Relaxed structures from a DFT study of a free-standing (100) film of 4 cation layers cut from polar orthorhombic (Pca21) HfO2; polar axis c, with 2 H2O taken up on each face per 25 Å² cell

They can include metastable forms, forms that only their symmetry keeps from distorting, and reference structures, such as a clean host or a free molecule. Many lattices were held, and may come from another functional. Learned potentials proposed many of the starting structures, and made any amorphous part.

A film (8 H, 8 Hf and 20 O atoms), relaxed in r2SCAN+rVV10:
36
Lattice="5.0147 0 0 0 5.0381 0 0 0 27.5" pbc="T T F"
H 0.735 3.31 6.997
O 0.347 3.669 7.795
H 2.25 1.735 8.03
H 3.658 4.325 8.193
H 0.328 0.547 8.251
O 2.633 2.404 8.605
O 3.009 4.913 8.632
O 0.485 0.725 9.194
Hf 1.387 3.783 9.587
Hf 3.664 1.269 10.074
O 4.676 3.134 10.479
O 2.266 0.005 11.099
O 2.342 2.531 11.217
O 4.66 0.596 11.772
Hf 3.696 3.79 12.265
Hf 1.372 1.266 12.631
O 0.39 3.106 13.125
O 2.744 0.004 13.688
O 2.744 2.523 13.82
O 0.39 0.586 14.382
Hf 1.371 3.783 14.877
Hf 3.695 1.267 15.242
O 4.66 3.108 15.736
O 2.341 0.006 16.291
O 2.264 2.519 16.408
O 4.676 0.605 17.026
Hf 3.662 3.78 17.433
Hf 1.386 1.254 17.921
O 0.481 3.231 18.317
O 3.007 2.382 18.874
O 2.628 4.911 18.902
H 3.656 1.793 19.312
H 0.322 3.052 19.259
H 2.244 4.24 19.475
O 0.34 1.132 19.708
H 0.716 0.755 20.503

A film (8 H, 8 Hf and 20 O atoms), relaxed in r2SCAN+rVV10:
36
Lattice="5.0147 0 0 0 5.0381 0 0 0 27.5" pbc="T T F"
H 0.592 3.42 7.007
O 0.156 3.406 7.863
H 3.319 2.752 7.964
H 3.768 4.471 8.21
H 0.79 1.131 8.371
O 2.629 2.44 8.576
O 2.999 4.94 8.6
O 0.511 0.734 9.207
Hf 1.387 3.804 9.555
Hf 3.65 1.277 10.047
O 4.685 3.153 10.467
O 2.277 0 11.086
O 2.329 2.527 11.171
O 4.656 0.603 11.741
Hf 3.697 3.791 12.236
Hf 1.369 1.268 12.603
O 0.395 3.113 13.099
O 2.746 0.008 13.664
O 2.747 2.525 13.784
O 0.392 0.592 14.353
Hf 1.374 3.788 14.847
Hf 3.696 1.273 15.213
O 4.66 3.118 15.705
O 2.341 0.013 16.263
O 2.268 2.524 16.377
O 4.674 0.618 17
Hf 3.662 3.788 17.404
Hf 1.386 1.262 17.89
O 0.486 3.243 18.278
O 3.005 2.398 18.852
O 2.64 4.928 18.869
H 0.332 3.09 19.224
H 3.655 1.806 19.283
H 2.256 4.273 19.46
O 0.345 1.112 19.677
H 0.785 0.875 20.493

A film (8 H, 8 Hf and 20 O atoms), relaxed in r2SCAN+rVV10:
36
Lattice="5.0147 0 0 0 5.0381 0 0 0 27.4" pbc="T T F"
H 0.571 3.38 6.987
O 0.134 3.374 7.842
H 3.3 2.723 7.941
H 3.748 4.442 8.19
H 0.771 1.103 8.349
O 2.608 2.412 8.55
O 2.98 4.911 8.582
O 0.491 0.706 9.184
Hf 1.367 3.776 9.533
Hf 3.63 1.252 10.024
O 4.664 3.127 10.445
O 2.307 2.504 11.143
O 2.255 5.014 11.066
O 4.634 0.581 11.719
Hf 3.675 3.767 12.211
Hf 1.35 1.245 12.579
O 0.375 3.091 13.074
O 2.728 5.022 13.647
O 2.728 2.503 13.752
O 0.375 0.572 14.325
Hf 1.35 3.764 14.82
Hf 3.675 1.249 15.188
O 4.634 3.1 15.68
O 2.255 2.496 16.334
O 2.307 5.024 16.256
O 4.664 0.609 16.955
Hf 3.63 3.772 17.375
Hf 1.367 1.258 17.867
O 0.492 3.227 18.215
O 2.98 2.393 18.818
O 2.609 4.932 18.85
H 0.77 3.622 19.051
H 3.748 1.925 19.21
H 3.301 0.206 19.459
O 0.135 0.858 19.558
H 0.572 0.863 20.413
